Relaxed crystal structures

TlSr2TaO6 (C2/m), relaxed in r2SCANh:
{"group": "C2/m", "cell": {"a": 10.009, "b": 5.801, "c": 5.853, "beta": 125.07}, "sites": [["Tl", "2a", 0, 0, 0], ["Sr", "4i", 0.2488, 0, 0.736], ["Ta", "2d", 0, 0.5, 0.5], ["O", "4i", 0.2676, 0, 0.1775], ["O", "8j", 0.0509, 0.2616, 0.3184]]}

Ba2LaTaO6 (C2/m), relaxed in r2SCANh:
{"group": "C2/m", "cell": {"a": 10.517, "b": 6.084, "c": 6.157, "beta": 125.15}, "sites": [["La", "2a", 0, 0, 0], ["Ba", "4i", 0.2479, 0, 0.7412], ["Ta", "2d", 0, 0.5, 0.5], ["O", "4i", 0.2739, 0, 0.203], ["O", "8j", 0.039, 0.2691, 0.3143]]}

Ba2BiTaO6 (R-3), relaxed in r2SCANh:
{"group": "R-3", "cell": {"a": 6.079, "c": 14.694}, "sites": [["Bi", "3a", 0, 0, 0], ["Ta", "3b", 0, 0, 0.5], ["Ba", "6c", 0, 0, 0.2511], ["O", "18f", 0.2335, 0.3631, 0.0888]]}

Ra2LaTaO6 (C2/m), relaxed in r2SCANh:
{"group": "C2/m", "cell": {"a": 10.686, "b": 6.167, "c": 6.199, "beta": 125.33}, "sites": [["La", "2a", 0, 0, 0], ["Ra", "4i", 0.2493, 0, 0.7479], ["Ta", "2d", 0, 0.5, 0.5], ["O", "4i", 0.2726, 0, 0.2328], ["O", "8j", 0.0207, 0.2712, 0.2941]]}

Ra2AcTaO6 (C2/m), relaxed in r2SCANh:
{"group": "C2/m", "cell": {"a": 10.775, "b": 6.224, "c": 6.299, "beta": 125.18}, "sites": [["Ac", "2a", 0, 0, 0], ["Ra", "4i", 0.2478, 0, 0.743], ["Ta", "2d", 0, 0.5, 0.5], ["O", "4i", 0.2774, 0, 0.2168], ["O", "8j", 0.0332, 0.2732, 0.3121]]}

Ba2YTaO6 (I4/m), relaxed in r2SCANh:
{"group": "I4/m", "cell": {"a": 5.955, "c": 8.463}, "sites": [["Y", "2a", 0, 0, 0], ["Ta", "2b", 0, 0, 0.5], ["Ba", "4d", 0, 0.5, 0.25], ["O", "4e", 0, 0, 0.2646], ["O", "8h", 0.24, 0.2896, 0]]}

Ra2AcTaO6 (I4/m), relaxed in r2SCANh:
{"group": "I4/m", "cell": {"a": 6.219, "c": 8.924}, "sites": [["Ac", "2a", 0, 0, 0], ["Ta", "2b", 0, 0, 0.5], ["Ra", "4d", 0, 0.5, 0.25], ["O", "4e", 0, 0, 0.2754], ["O", "8h", 0.2327, 0.3212, 0]]}

Ra2AcTaO6 (R-3), relaxed in r2SCANh:
{"group": "R-3", "cell": {"a": 6.284, "c": 15.151}, "sites": [["Ac", "3a", 0, 0, 0], ["Ta", "3b", 0, 0, 0.5], ["Ra", "6c", 0, 0, 0.252], ["O", "18f", 0.2366, 0.3718, 0.0905]]}

Ra2AcTaO6 (R3), relaxed in r2SCANh:
{"group": "R3", "cell": {"a": 6.475, "c": 14.771}, "sites": [["Ra", "3a", 0, 0, 0], ["Ta", "3a", 0, 0, 0.4999], ["Ac", "3a", 0, 0, 0.2748], ["Ra", "3a", 0, 0, 0.7435], ["O", "9b", 0.2951, 0.4092, 0.0791], ["O", "9b", 0.6766, 0.5955, 0.9069]]}

Ra2AcTaO6 (P1), relaxed in r2SCANh:
{"group": "P1", "cell": {"a": 6.211, "b": 6.055, "c": 6.394, "alpha": 61.41, "beta": 62.64, "gamma": 61.18}, "sites": [["Ra", "1a", 0, 0, 0], ["Ta", "1a", 0.4914, 0.5113, 0.4983], ["Ac", "1a", 0.262, 0.2352, 0.285], ["Ra", "1a", 0.7495, 0.7605, 0.7297], ["O", "1a", 0.3033, 0.5641, 0.8379], ["O", "1a", 0.6432, 0.4053, 0.1981], ["O", "1a", 0.81, 0.2783, 0.5991], ["O", "1a", 0.1962, 0.8093, 0.3679], ["O", "1a", 0.6252, 0.8166, 0.3439], ["O", "1a", 0.3248, 0.2375, 0.6386]]}
